Relaxed structures from a DFT study of these cases:
- a layer of atomic F on the Si-terminated C54-TiSi2(111) surface; axes a < b < c, 10.3 F atoms/nm²
- subsurface interstitial F under the Si-terminated C54-TiSi2(111) surface; axes a < b < c
- inward diffusion of F at the Si-terminated C54-TiSi2(111) surface; axes a < b < c
- outward diffusion of F at the Si-terminated C54-TiSi2(111) surface; axes a < b < c
- the transition state for diffusion of F into the Si-terminated C54-TiSi2(111) surface; axes a < b < c

They can include metastable forms, forms that only their symmetry keeps from distorting, and reference structures, such as a clean host or a free molecule. Many lattices were held, and may come from another functional. Learned potentials proposed many of the starting structures, and made any amorphous part.

A slab (7 F, 36 Si and 18 Ti atoms), relaxed in rev-vdW-DF2 with the first 15 atoms held:
61
Lattice="7.6399 0 0 -3.5942 8.9087 0 0 0 24.4" pbc="T T F"
Si 1.923 2.756 5.5
Si -1.822 5.725 5.5
Si 2.073 8.695 5.5
Si 4.988 2.775 6.434
Si 1.243 5.744 6.434
Si -2.502 8.714 6.434
Ti 3.425 0.784 6.756
Ti -0.319 3.754 6.756
Ti 3.576 6.724 6.756
Ti 6.49 0.804 7.689
Ti 2.746 3.773 7.689
Ti -0.999 6.743 7.689
Si 1.183 1.783 8.011
Si 5.079 4.752 8.011
Si 1.334 7.722 8.011
Si 4.255 1.82 8.931
Si 0.51 4.791 8.929
Si 4.408 7.762 8.93
Si -1.114 2.86 9.209
Si 2.782 5.827 9.209
Si -0.961 8.797 9.217
Si 1.939 2.861 10.162
Si -1.808 5.839 10.154
Si 2.092 8.801 10.155
Ti 0.383 0.866 10.494
Ti 4.272 3.83 10.489
Ti 0.528 6.809 10.484
Ti 3.44 0.902 11.433
Ti -0.306 3.867 11.418
Ti 3.583 6.838 11.416
Si 5.783 1.864 11.741
Si 2.033 4.834 11.739
Si -1.707 7.81 11.76
Si 1.208 1.871 12.717
Si 5.109 4.861 12.662
Si 1.341 7.837 12.691
Si 3.617 8.853 12.947
Si 3.488 2.94 12.97
Si -0.259 5.899 12.952
Si -1.066 2.946 13.854
Si 2.812 5.904 13.86
Si -0.937 8.896 13.92
Ti 1.266 3.946 14.242
Ti -2.498 6.894 14.199
Ti 5.002 1.004 14.254
Ti 0.353 0.935 15.145
Ti 4.279 3.987 15.151
Ti 0.498 6.923 15.164
Si -1.042 4.902 15.37
Si 2.832 7.852 15.375
Si 2.653 1.974 15.602
Si 5.809 2.326 16.484
Si 1.968 5.237 16.478
Si -1.854 8.157 16.487
F -0.154 2.157 16.825
F 3.629 5.045 16.892
F -0.179 8.018 16.885
F 2.812 2.062 17.254
F 5.363 1.776 17.936
F 1.384 4.759 17.911
F -2.388 7.461 17.852

A slab (7 F, 36 Si and 18 Ti atoms), relaxed in rev-vdW-DF2 with the first 15 atoms held:
61
Lattice="7.6399 0 0 -3.5942 8.9087 0 0 0 24.4" pbc="T T F"
Si 1.923 2.756 5.5
Si -1.822 5.725 5.5
Si 2.073 8.695 5.5
Si 4.988 2.775 6.434
Si 1.243 5.744 6.434
Si -2.502 8.714 6.434
Ti 3.425 0.784 6.756
Ti -0.319 3.754 6.756
Ti 3.576 6.724 6.756
Ti 6.49 0.804 7.689
Ti 2.746 3.773 7.689
Ti -0.999 6.743 7.689
Si 1.183 1.783 8.011
Si 5.079 4.752 8.011
Si 1.334 7.722 8.011
Si 4.254 1.822 8.929
Si 0.508 4.788 8.932
Si 4.406 7.762 8.933
Si -1.111 2.858 9.219
Si 2.783 5.829 9.204
Si -0.958 8.801 9.212
Si 1.939 2.857 10.153
Si -1.809 5.835 10.151
Si 2.089 8.806 10.162
Ti 0.381 0.866 10.496
Ti 4.277 3.83 10.49
Ti 0.53 6.806 10.475
Ti 3.434 0.898 11.429
Ti -0.31 3.856 11.439
Ti 3.585 6.831 11.415
Si 2.036 4.82 11.728
Si -1.705 7.801 11.748
Si 5.776 1.873 11.758
Si 1.219 1.878 12.693
Si 5.111 4.858 12.679
Si 1.379 7.831 12.663
Si -0.229 5.931 12.908
Si 3.508 2.939 12.965
Si 3.659 8.854 12.958
Si 2.832 5.877 13.844
Si -0.935 8.843 13.941
Si -1.078 2.859 13.979
Ti -2.519 6.912 14.249
Ti 5.028 0.911 14.273
Ti 1.259 3.94 14.259
Si -1.012 4.981 15.105
Ti 0.536 6.937 15.138
Ti 0.394 0.937 15.154
Si 2.769 1.989 15.234
Ti 4.263 4.016 15.206
Si 2.866 7.757 15.358
Si 1.931 5.263 16.48
Si 5.19 1.485 16.617
Si -2.042 7.521 16.652
F 3.564 5.017 16.931
F -0.367 7.676 16.988
F 1.148 0.248 17.072
F 5.283 3.102 17.091
F 1.309 4.742 17.888
F -2.478 6.834 18.043
F 5.146 0.814 18.083

A slab (7 F, 36 Si and 18 Ti atoms), relaxed in rev-vdW-DF2 with the first 15 atoms held:
61
Lattice="7.6399 0 0 -3.5942 8.9087 0 0 0 24.4" pbc="T T F"
Si 1.923 2.756 5.5
Si -1.822 5.725 5.5
Si 2.073 8.695 5.5
Si 4.988 2.775 6.434
Si 1.243 5.744 6.434
Si -2.502 8.714 6.434
Ti 3.425 0.784 6.756
Ti -0.319 3.754 6.756
Ti 3.576 6.724 6.756
Ti 6.49 0.804 7.689
Ti 2.746 3.773 7.689
Ti -0.999 6.743 7.689
Si 1.183 1.783 8.011
Si 5.079 4.752 8.011
Si 1.334 7.722 8.011
Si 4.256 1.823 8.931
Si 0.511 4.793 8.93
Si 4.404 7.756 8.93
Si -1.112 2.865 9.208
Si 2.784 5.829 9.218
Si -0.964 8.797 9.208
Si 2.084 8.799 10.148
Si 1.936 2.873 10.161
Si -1.805 5.833 10.16
Ti 0.376 0.864 10.474
Ti 4.274 3.844 10.484
Ti 0.531 6.799 10.499
Ti 3.439 0.896 11.419
Ti -0.31 3.881 11.422
Ti 3.583 6.833 11.435
Si 5.785 1.867 11.73
Si -1.714 7.799 11.733
Si 2.038 4.841 11.775
Si 1.225 1.893 12.666
Si 5.11 4.866 12.69
Si 1.355 7.826 12.692
Si 3.491 2.941 12.941
Si 3.645 8.892 12.916
Si -0.243 5.886 12.997
Si -0.921 8.856 13.841
Si -1.067 2.927 13.867
Si 2.812 5.856 13.993
Ti 4.967 1.003 14.213
Ti 1.247 3.92 14.259
Ti -2.464 6.909 14.281
Ti 0.38 1.001 15.128
Ti 4.297 3.904 15.157
Ti 0.492 6.953 15.217
Si 2.863 7.985 15.155
Si 2.683 1.907 15.31
Si -1.015 4.822 15.394
Si 5.697 2.243 16.508
Si -1.757 8.29 16.479
Si 1.781 4.529 16.65
F -0.315 1.931 16.922
F -0.093 8.188 16.879
F 3.458 4.646 17.008
F 1.445 6.142 17.066
F 5.082 1.703 17.908
F -2.312 7.757 17.906
F 1.313 3.809 18.015

A slab (7 F, 36 Si and 18 Ti atoms), relaxed in rev-vdW-DF2 with the first 15 atoms held:
61
Lattice="7.6399 0 0 -3.5942 8.9087 0 0 0 24.4" pbc="T T F"
Si 1.923 2.756 5.5
Si -1.822 5.725 5.5
Si 2.073 8.695 5.5
Si 4.988 2.775 6.434
Si 1.243 5.744 6.434
Si -2.502 8.714 6.434
Ti 3.425 0.784 6.756
Ti -0.319 3.754 6.756
Ti 3.576 6.724 6.756
Ti 6.49 0.804 7.689
Ti 2.746 3.773 7.689
Ti -0.999 6.743 7.689
Si 1.183 1.783 8.011
Si 5.079 4.752 8.011
Si 1.334 7.722 8.011
Si 4.257 1.831 8.936
Si 0.513 4.796 8.928
Si 4.419 7.773 8.916
Si -1.11 2.862 9.205
Si 2.796 5.833 9.212
Si -0.949 8.793 9.216
Si 2.083 8.813 10.135
Si 1.939 2.856 10.155
Si -1.794 5.835 10.169
Ti 0.386 0.866 10.481
Ti 4.288 3.844 10.523
Ti 0.555 6.787 10.523
Ti 3.415 0.917 11.427
Ti -0.308 3.858 11.413
Ti 3.585 6.85 11.43
Si 5.781 1.848 11.725
Si 2.023 4.758 11.698
Si -1.697 7.784 11.766
Si 1.27 7.929 12.648
Si 1.247 1.915 12.692
Si 5.289 4.741 12.757
Si 7.224 0.093 12.932
Si 3.482 2.977 12.973
Si -0.098 5.883 13.034
F 3.289 6.4 13.419
Si -1.016 2.902 13.877
Si -0.941 8.869 13.891
Ti 4.995 0.958 14.219
Ti -2.463 6.882 14.315
Ti 1.292 3.919 14.412
Si 2.794 5.768 15.107
Ti 0.399 1.024 15.162
Ti 4.401 3.761 15.172
Ti 0.415 7.002 15.336
Si 2.725 1.878 15.401
Si -1.005 4.823 15.385
Si 2.791 8.126 15.54
Si -1.924 8.199 16.533
Si 5.62 2.147 16.643
Si 1.218 4.373 16.825
F -0.371 1.938 17.017
F -0.243 8.177 16.968
F 0.976 5.924 17.443
F 5.052 1.495 18.013
F -2.454 7.605 17.952
F 1.485 3.621 18.226

A slab (7 F, 36 Si and 18 Ti atoms), relaxed in rev-vdW-DF2 with the first 15 atoms held:
61
Lattice="7.6399 0 0 -3.5942 8.9087 0 0 0 24.4" pbc="T T F"
Si 1.923 2.756 5.5
Si -1.822 5.725 5.5
Si 2.073 8.695 5.5
Si 4.988 2.775 6.434
Si 1.243 5.744 6.434
Si -2.502 8.714 6.434
Ti 3.425 0.784 6.756
Ti -0.319 3.754 6.756
Ti 3.576 6.724 6.756
Ti 6.49 0.804 7.689
Ti 2.746 3.773 7.689
Ti -0.999 6.743 7.689
Si 1.183 1.783 8.011
Si 5.079 4.752 8.011
Si 1.334 7.722 8.011
Si 4.27 1.826 8.94
Si 0.504 4.8 8.922
Si 4.402 7.762 8.934
Si -1.113 2.862 9.218
Si 2.781 5.839 9.211
Si -0.951 8.796 9.218
Si 1.961 2.912 10.017
Si -1.814 5.837 10.179
Si 2.087 8.791 10.163
Ti 0.397 0.876 10.458
Ti 4.288 3.844 10.532
Ti 0.511 6.782 10.5
Ti 3.459 0.896 11.442
Ti -0.333 3.89 11.444
Ti 3.584 6.809 11.446
Si 5.856 1.807 11.807
Si 2.016 4.892 11.804
Si -1.734 7.82 11.797
Si 1.473 2.363 12.344
Si 5.094 4.887 12.743
Si 1.217 7.729 12.711
Si 3.662 2.889 13.046
Si 3.37 8.659 13.024
Si -0.273 5.83 13.094
F 0.649 0.959 13.405
Si -1.065 2.992 13.996
Si -0.796 8.747 13.955
Si 2.834 5.888 14.073
Ti 5.01 0.948 14.266
Ti 1.292 3.965 14.358
Ti -2.438 6.864 14.408
Ti 4.324 3.908 15.203
Ti 0.559 6.924 15.29
Si 2.933 7.983 15.348
Ti 0.337 1.077 15.445
Si 2.729 1.889 15.382
Si -1.005 4.869 15.552
Si 5.541 2.215 16.645
Si -1.691 8.273 16.56
Si 1.527 4.471 16.713
F -0.029 8.132 16.972
F -0.412 1.987 17.127
F 1.571 6.081 17.211
F 4.976 1.538 18.007
F -2.242 7.703 17.981
F 1.541 3.781 18.171

A slab (7 F, 36 Si and 18 Ti atoms), relaxed in rev-vdW-DF2 with the first 15 atoms held:
61
Lattice="7.6399 0 0 -3.5942 8.9087 0 0 0 24.4" pbc="T T F"
Si 1.923 2.756 5.5
Si -1.822 5.725 5.5
Si 2.073 8.695 5.5
Si 4.988 2.775 6.434
Si 1.243 5.744 6.434
Si -2.502 8.714 6.434
Ti 3.425 0.784 6.756
Ti -0.319 3.754 6.756
Ti 3.576 6.724 6.756
Ti 6.49 0.804 7.689
Ti 2.746 3.773 7.689
Ti -0.999 6.743 7.689
Si 1.183 1.783 8.011
Si 5.079 4.752 8.011
Si 1.334 7.722 8.011
Si 4.253 1.822 8.929
Si 0.508 4.794 8.934
Si 4.404 7.758 8.935
Si -1.108 2.863 9.207
Si 2.784 5.832 9.217
Si -0.964 8.798 9.208
Si 2.087 8.798 10.15
Si 1.936 2.866 10.157
Si -1.802 5.835 10.152
Ti 0.374 0.864 10.487
Ti 4.275 3.838 10.481
Ti 0.538 6.808 10.503
Ti 3.432 0.891 11.414
Ti -0.303 3.864 11.42
Ti 3.59 6.825 11.439
Si 5.775 1.862 11.71
Si -1.706 7.793 11.745
Si 2.041 4.844 11.757
Si 1.24 1.886 12.671
Si 5.127 4.844 12.673
Si 1.347 7.857 12.705
Si 3.518 2.915 12.929
Si 3.657 8.903 12.913
Si -0.218 5.909 12.976
Si 2.587 0.008 13.866
Si -1.08 2.894 13.867
Si 2.859 5.843 13.987
Ti 1.254 3.939 14.216
Ti -2.418 6.858 14.211
Ti 4.945 0.923 14.355
Ti 4.334 3.897 15.099
Ti 0.381 1.034 15.154
Ti 0.505 7.077 15.213
Si 3.081 7.895 15.17
Si 2.671 2.036 15.35
Si -0.978 4.834 15.335
F 0.733 8.804 16.208
Si 5.584 2.405 16.64
Si 1.487 4.523 16.554
F -0.412 2.062 16.954
F -1.167 7.38 16.967
Si -1.955 8.852 16.954
F 1.431 6.149 17.066
F 1.534 3.87 18.031
F 5.05 1.857 18.067
F 1.731 0.288 18.521

A slab (7 F, 36 Si and 18 Ti atoms), relaxed in rev-vdW-DF2 with the first 15 atoms held:
61
Lattice="7.6399 0 0 -3.5942 8.9087 0 0 0 24.4" pbc="T T F"
Si 1.923 2.756 5.5
Si -1.822 5.725 5.5
Si 2.073 8.695 5.5
Si 4.988 2.775 6.434
Si 1.243 5.744 6.434
Si -2.502 8.714 6.434
Ti 3.425 0.784 6.756
Ti -0.319 3.754 6.756
Ti 3.576 6.724 6.756
Ti 6.49 0.804 7.689
Ti 2.746 3.773 7.689
Ti -0.999 6.743 7.689
Si 1.183 1.783 8.011
Si 5.079 4.752 8.011
Si 1.334 7.722 8.011
Si 4.257 1.822 8.926
Si 0.512 4.799 8.944
Si 4.409 7.751 8.918
Si -1.104 2.871 9.214
Si 2.792 5.829 9.215
Si -0.962 8.793 9.204
Si 2.085 8.818 10.073
Si 1.927 2.87 10.151
Si -1.775 5.81 10.22
Ti 0.371 0.858 10.475
Ti 4.253 3.836 10.485
Ti 0.55 6.794 10.529
Ti 3.437 0.88 11.415
Ti 3.574 6.857 11.428
Ti -0.313 3.859 11.452
Si 5.771 1.907 11.727
Si -1.748 7.822 11.722
Si 2.027 4.827 11.818
Si 1.569 8.16 12.493
Si 1.244 1.899 12.631
Si 4.898 4.928 12.635
Si 3.502 2.897 12.947
F 0.507 6.779 12.916
Si 3.807 8.889 12.963
Si -0.989 2.707 13.917
Si -0.955 8.863 13.917
Si -0.901 5.01 14.038
Ti 4.919 1.011 14.227
Si 2.822 5.756 14.158
Ti 1.325 3.789 14.286
Ti -2.588 6.953 14.396
Ti 4.381 3.804 15.115
Ti 0.438 6.902 15.128
Si 2.751 8.003 15.096
Ti 0.4 0.968 15.205
Si 2.686 1.919 15.463
Si -1.648 5.425 16.312
Si 5.529 2.093 16.608
Si -1.809 8.17 16.581
Si 0.689 4.563 16.651
F -0.116 8.097 16.845
F -0.465 1.791 17.003
F 1.458 6.072 16.959
F 4.93 1.483 17.983
F -2.284 8.027 18.127
F 0.743 3.973 18.161

A slab (7 F, 36 Si and 18 Ti atoms), relaxed in rev-vdW-DF2 with the first 15 atoms held:
61
Lattice="7.6399 0 0 -3.5942 8.9087 0 0 0 24.4" pbc="T T F"
Si 1.923 2.756 5.5
Si -1.822 5.725 5.5
Si 2.073 8.695 5.5
Si 4.988 2.775 6.434
Si 1.243 5.744 6.434
Si -2.502 8.714 6.434
Ti 3.425 0.784 6.756
Ti -0.319 3.754 6.756
Ti 3.576 6.724 6.756
Ti 6.49 0.804 7.689
Ti 2.746 3.773 7.689
Ti -0.999 6.743 7.689
Si 1.183 1.783 8.011
Si 5.079 4.752 8.011
Si 1.334 7.722 8.011
Si 4.258 1.841 8.916
Si 4.43 7.762 8.924
Si 0.522 4.82 8.956
Si -1.097 2.871 9.198
Si 2.795 5.823 9.209
Si -0.936 8.79 9.231
Si 2.142 8.815 10.041
Si 1.935 2.839 10.146
Si -1.793 5.824 10.154
Ti 0.383 0.855 10.503
Ti 4.256 3.844 10.49
Ti 0.54 6.85 10.625
Ti 3.459 0.837 11.448
Ti -0.32 3.855 11.426
Ti 3.615 6.805 11.413
Si 5.793 1.89 11.679
Si 2.028 4.793 11.723
Si -1.743 7.759 11.777
F 1.069 8.263 12.342
Si 1.2 1.928 12.703
Si 5.06 4.811 12.738
Si 3.473 2.871 12.944
Si -0.318 5.853 13.03
Si 3.768 8.868 12.991
Si 2.419 6.185 13.641
Si -1.069 2.825 13.876
Ti 4.931 0.809 13.994
Si -1.04 8.741 13.954
Ti 1.26 3.932 14.398
Ti -2.643 6.802 14.371
Ti 4.329 3.725 15.123
Ti 0.393 0.974 15.204
Si 2.722 1.831 15.334
Si -1.092 4.804 15.289
Ti 0.371 6.882 15.289
Si 2.699 8.037 15.366
Si 2.917 5.731 15.932
Si 5.476 2.041 16.565
Si -1.935 8.163 16.597
Si 1.234 4.045 16.891
F -0.498 1.869 17
F -0.248 7.933 16.98
F 4.919 1.239 17.858
F 0.363 5.023 17.883
F 1.99 3.18 18.039
F -2.478 7.593 18.018

A slab (7 F, 36 Si and 18 Ti atoms), relaxed in rev-vdW-DF2 with the first 15 atoms held:
61
Lattice="7.6399 0 0 -3.5942 8.9087 0 0 0 24.4" pbc="T T F"
Si 1.923 2.756 5.5
Si -1.822 5.725 5.5
Si 2.073 8.695 5.5
Si 4.988 2.775 6.434
Si 1.243 5.744 6.434
Si -2.502 8.714 6.434
Ti 3.425 0.784 6.756
Ti -0.319 3.754 6.756
Ti 3.576 6.724 6.756
Ti 6.49 0.804 7.689
Ti 2.746 3.773 7.689
Ti -0.999 6.743 7.689
Si 1.183 1.783 8.011
Si 5.079 4.752 8.011
Si 1.334 7.722 8.011
Si 4.262 1.831 8.93
Si 4.439 7.794 8.906
Si 0.518 4.806 8.964
Si 2.862 5.866 9.116
Si -1.106 2.847 9.227
Si -0.938 8.817 9.208
Si 1.906 2.871 10.068
Si -1.8 5.848 10.165
Si 2.083 8.817 10.171
Ti 0.379 0.844 10.516
Ti 4.291 3.814 10.538
Ti 0.523 6.841 10.536
Ti 3.395 0.95 11.443
Ti 3.681 6.93 11.368
Ti -0.384 3.827 11.467
F 1.993 5.885 11.689
Si 5.775 1.836 11.785
Si -1.663 7.817 11.79
Si 2.103 4.168 12.022
Si 1.162 1.801 12.775
Si 5.033 4.877 12.784
Si 1.199 8.008 12.803
Si 3.651 2.822 13.146
Si -0.323 5.873 13.075
Si 3.565 8.8 13.051
Si 2.642 0.019 13.946
Si -1.064 2.926 13.933
Ti -2.484 6.918 14.349
Ti 5.002 0.998 14.391
Ti 1.268 3.903 14.383
Si 2.833 5.842 14.493
Ti 0.394 1.019 15.202
Ti 4.359 3.827 15.282
Ti 0.47 6.991 15.297
Si 2.876 8.018 15.413
Si 2.713 1.918 15.514
Si -1.005 4.844 15.468
Si -1.821 8.251 16.564
Si 5.725 2.215 16.685
Si 1.474 4.483 16.725
F -0.142 8.179 16.959
F -0.259 2.017 17.052
F 1.301 6.063 17.281
F -2.341 7.661 17.986
F 5.181 1.603 18.085
F 1.769 3.803 18.161

A slab (7 F, 36 Si and 18 Ti atoms), relaxed in rev-vdW-DF2 with the first 15 atoms held:
61
Lattice="7.6399 0 0 -3.5942 8.9087 0 0 0 24.4" pbc="T T F"
Si 1.923 2.756 5.5
Si -1.822 5.725 5.5
Si 2.073 8.695 5.5
Si 4.988 2.775 6.434
Si 1.243 5.744 6.434
Si -2.502 8.714 6.434
Ti 3.425 0.784 6.756
Ti -0.319 3.754 6.756
Ti 3.576 6.724 6.756
Ti 6.49 0.804 7.689
Ti 2.746 3.773 7.689
Ti -0.999 6.743 7.689
Si 1.183 1.783 8.011
Si 5.079 4.752 8.011
Si 1.334 7.722 8.011
Si 4.262 1.829 8.929
Si 0.523 4.802 8.918
Si 4.404 7.762 8.933
Si -1.094 2.872 9.217
Si 2.789 5.83 9.224
Si -0.958 8.801 9.202
Si -1.811 5.85 10.144
Si 2.088 8.789 10.131
Si 1.946 2.868 10.17
Ti 0.395 0.866 10.5
Ti 4.293 3.839 10.51
Ti 0.526 6.803 10.482
Ti 3.443 0.871 11.407
Ti 3.566 6.861 11.44
Ti -0.306 3.875 11.477
Si 5.771 1.78 11.653
Si 2.042 4.829 11.774
Si -1.709 7.792 11.75
Si 5.056 4.967 12.649
Si 1.394 1.758 12.746
Si 1.381 7.858 12.679
Si 7.214 0.078 12.925
Si 3.576 2.948 12.947
Si -0.252 6.007 12.972
F -0.631 3.259 13.422
Si -0.845 8.84 13.926
Si 2.78 5.884 13.97
Ti 5.03 1.072 14.189
Ti 1.137 3.918 14.277
Ti -2.495 6.916 14.262
Ti 0.487 0.896 15.18
Ti 4.183 3.94 15.201
Ti 0.568 6.971 15.224
Si 2.886 8.011 15.158
Si 2.722 1.928 15.374
Si -1.131 5.09 15.409
Si 6.372 2.719 15.918
Si -1.821 8.229 16.626
Si 2.189 4.55 16.657
F -0.143 8.06 16.936
F 1.749 6.147 17.055
Si 4.585 3.262 17.57
F 1.563 3.843 17.982
F -2.326 7.534 17.996
F 4.086 1.936 18.347
F 5.06 4.231 18.769

A slab (7 F, 36 Si and 18 Ti atoms), relaxed in rev-vdW-DF2 with the first 15 atoms held:
61
Lattice="7.6399 0 0 -3.5942 8.9087 0 0 0 24.4" pbc="T T F"
Si 1.923 2.756 5.5
Si -1.822 5.725 5.5
Si 2.073 8.695 5.5
Si 4.988 2.775 6.434
Si 1.243 5.744 6.434
Si -2.502 8.714 6.434
Ti 3.425 0.784 6.756
Ti -0.319 3.754 6.756
Ti 3.576 6.724 6.756
Ti 6.49 0.804 7.689
Ti 2.746 3.773 7.689
Ti -0.999 6.743 7.689
Si 1.183 1.783 8.011
Si 5.079 4.752 8.011
Si 1.334 7.722 8.011
Si 4.26 1.821 8.933
Si 0.508 4.792 8.928
Si 4.401 7.756 8.934
Si -1.109 2.865 9.214
Si 2.782 5.828 9.217
Si -0.961 8.795 9.208
Si 2.09 8.804 10.136
Si 1.933 2.871 10.166
Si -1.803 5.831 10.158
Ti 0.386 0.868 10.486
Ti 4.268 3.844 10.488
Ti 0.534 6.794 10.499
Ti 3.445 0.893 11.409
Ti -0.316 3.884 11.431
Ti 3.588 6.825 11.428
Si 5.793 1.864 11.732
Si -1.701 7.794 11.742
Si 2.033 4.841 11.758
Si 1.218 1.93 12.687
Si 5.113 4.878 12.687
Si 1.371 7.824 12.675
Si 3.477 2.916 12.94
Si 3.663 8.904 12.907
Si -0.225 5.909 12.993
Si -0.869 8.866 13.843
Si -1.161 3.008 13.882
Si 2.821 5.868 13.969
Ti 5.022 0.969 14.153
Ti -2.465 6.945 14.282
Ti 1.26 3.83 14.439
Ti 0.457 1.11 15.133
Ti 4.273 3.95 15.104
Si 2.95 8.036 15.147
Ti 0.588 6.913 15.233
Si -1.084 4.991 15.419
Si 2.968 1.784 15.457
F 0.372 2.689 16.226
Si -1.624 8.337 16.43
Si 2.436 4.652 16.681
F 1.894 6.229 17.028
F -0.024 8.008 16.961
Si 5.038 4.233 17.414
F -2.317 8.222 17.89
F 1.966 3.988 18.086
F 5.302 2.979 18.39
F 5.25 5.493 18.396

A slab (7 F, 36 Si and 18 Ti atoms), relaxed in rev-vdW-DF2 with the first 15 atoms held:
61
Lattice="7.6399 0 0 -3.5942 8.9087 0 0 0 24.4" pbc="T T F"
Si 1.923 2.756 5.5
Si -1.822 5.725 5.5
Si 2.073 8.695 5.5
Si 4.988 2.775 6.434
Si 1.243 5.744 6.434
Si -2.502 8.714 6.434
Ti 3.425 0.784 6.756
Ti -0.319 3.754 6.756
Ti 3.576 6.724 6.756
Ti 6.49 0.804 7.689
Ti 2.746 3.773 7.689
Ti -0.999 6.743 7.689
Si 1.183 1.783 8.011
Si 5.079 4.752 8.011
Si 1.334 7.722 8.011
Si 4.253 1.821 8.934
Si 0.516 4.796 8.931
Si 4.402 7.753 8.928
Si -1.11 2.862 9.206
Si 2.788 5.821 9.221
Si -0.963 8.792 9.215
Si 1.935 2.881 10.166
Si -1.794 5.838 10.164
Si 2.092 8.799 10.158
Ti 0.378 0.855 10.478
Ti 4.294 3.841 10.485
Ti 0.549 6.799 10.529
Ti 3.444 0.88 11.433
Ti -0.332 3.894 11.416
Ti 3.598 6.852 11.408
Si 5.787 1.863 11.731
Si 2.053 4.812 11.751
Si -1.706 7.805 11.751
Si 1.2 1.91 12.648
Si 5.105 4.932 12.727
Si 1.411 7.8 12.756
Si 3.479 2.937 12.899
Si -0.162 5.902 13.029
Si 3.671 8.843 12.995
Si -1.069 2.935 13.836
Si -0.939 8.895 13.867
Ti 4.971 1.009 14.206
Ti 1.281 3.919 14.257
Ti -2.467 6.96 14.484
F 2.804 5.296 14.561
Ti 4.319 3.89 15.08
Ti 0.366 1.149 15.163
Si -1.017 4.84 15.291
Ti 0.333 7.037 15.32
Si 2.822 8.084 15.264
Si 2.706 1.958 15.369
Si 3.243 6.05 16.333
Si 5.592 2.257 16.534
Si -1.778 8.408 16.554
F -0.38 2.061 16.945
Si 1.402 4.548 16.914
F -0.094 8.241 16.982
F 0.36 5.542 17.745
F 5.039 1.635 17.924
F -2.34 8.075 18.046
F 1.773 3.524 18.114

A slab (7 F, 36 Si and 18 Ti atoms), relaxed in rev-vdW-DF2 with the first 15 atoms held:
61
Lattice="7.6399 0 0 -3.5942 8.9087 0 0 0 24.4" pbc="T T F"
Si 1.923 2.756 5.5
Si -1.822 5.725 5.5
Si 2.073 8.695 5.5
Si 4.988 2.775 6.434
Si 1.243 5.744 6.434
Si -2.502 8.714 6.434
Ti 3.425 0.784 6.756
Ti -0.319 3.754 6.756
Ti 3.576 6.724 6.756
Ti 6.49 0.804 7.689
Ti 2.746 3.773 7.689
Ti -0.999 6.743 7.689
Si 1.183 1.783 8.011
Si 5.079 4.752 8.011
Si 1.334 7.722 8.011
Si 4.254 1.82 8.934
Si 0.517 4.799 8.932
Si 4.402 7.753 8.927
Si -1.108 2.862 9.206
Si 2.789 5.821 9.219
Si -0.962 8.792 9.214
Si 1.936 2.879 10.164
Si -1.793 5.84 10.161
Si 2.091 8.793 10.16
Ti 0.376 0.855 10.477
Ti 4.295 3.841 10.482
Ti 0.551 6.798 10.538
Ti 3.442 0.876 11.434
Ti -0.33 3.894 11.415
Ti 3.598 6.85 11.407
Si 5.782 1.863 11.723
Si 2.056 4.808 11.746
Si -1.706 7.802 11.753
Si 1.202 1.907 12.647
Si 5.108 4.934 12.722
Si 1.419 7.802 12.767
Si 3.479 2.935 12.889
Si -0.154 5.911 13.036
Si 3.675 8.838 12.995
Si -1.071 2.913 13.821
Si -0.94 8.892 13.873
Ti 4.96 1.012 14.212
Ti 1.274 3.924 14.25
F 2.828 5.285 14.533
Ti -2.465 6.961 14.482
Ti 4.311 3.869 15.072
Ti 0.353 1.146 15.159
Si -1.043 4.816 15.25
Si 2.807 8.078 15.253
Si 2.682 1.966 15.367
Ti 0.306 7.009 15.382
Si 3.279 6.046 16.301
Si 5.591 2.259 16.539
Si -1.796 8.426 16.549
Si 1.373 4.626 16.838
F -0.383 2.058 16.942
F -0.107 8.363 16.955
F 0.359 5.838 17.484
F 5.042 1.662 17.942
F -2.33 8.097 18.052
F 1.542 3.731 18.172

A slab (7 F, 36 Si and 18 Ti atoms), relaxed in rev-vdW-DF2 with the first 15 atoms held:
61
Lattice="7.6399 0 0 -3.5942 8.9087 0 0 0 24.4" pbc="T T F"
Si 1.923 2.756 5.5
Si -1.822 5.725 5.5
Si 2.073 8.695 5.5
Si 4.988 2.775 6.434
Si 1.243 5.744 6.434
Si -2.502 8.714 6.434
Ti 3.425 0.784 6.756
Ti -0.319 3.754 6.756
Ti 3.576 6.724 6.756
Ti 6.49 0.804 7.689
Ti 2.746 3.773 7.689
Ti -0.999 6.743 7.689
Si 1.183 1.783 8.011
Si 5.079 4.752 8.011
Si 1.334 7.722 8.011
Si 4.277 1.861 8.93
Si 0.526 4.79 8.933
Si 4.399 7.774 8.904
Si -0.906 8.863 9.111
Si -1.095 2.861 9.226
Si 2.799 5.816 9.219
Si -1.764 5.756 10.135
Si 2.064 8.8 10.144
Si 1.941 2.87 10.19
Ti 0.36 0.86 10.505
Ti 4.282 3.835 10.547
Ti 0.559 6.761 10.546
Si -1.665 7.873 11.276
Ti 3.447 0.86 11.445
Ti 3.532 6.859 11.396
Ti -0.3 3.896 11.467
Si 5.767 1.879 11.74
Si 2.093 4.81 11.837
Si 1.269 1.786 12.73
F -2.454 7.056 12.74
Si 1.334 7.778 12.78
Si 7.066 0.146 12.898
Si 5.199 4.57 12.853
Si 3.478 2.847 13.002
Si -0.073 5.752 13.168
Si -0.854 8.876 13.939
Si -0.968 2.919 13.961
Si 2.89 5.78 14.091
Ti 5.034 0.982 14.299
Ti 1.364 3.821 14.355
Ti -2.272 6.813 14.778
Si 2.992 7.917 15.14
Ti 0.458 0.96 15.165
Ti 4.412 3.817 15.186
Ti 0.557 6.96 15.301
Si 2.783 1.846 15.481
Si -0.866 4.706 15.661
Si 5.756 2.157 16.599
Si 1.574 4.454 16.694
Si -1.474 8.429 16.657
F -0.238 1.832 16.991
F 0.207 8.264 16.99
F 1.6 6.078 17.159
F 5.185 1.72 18.053
F 1.672 3.793 18.162
F -1.986 8.271 18.187
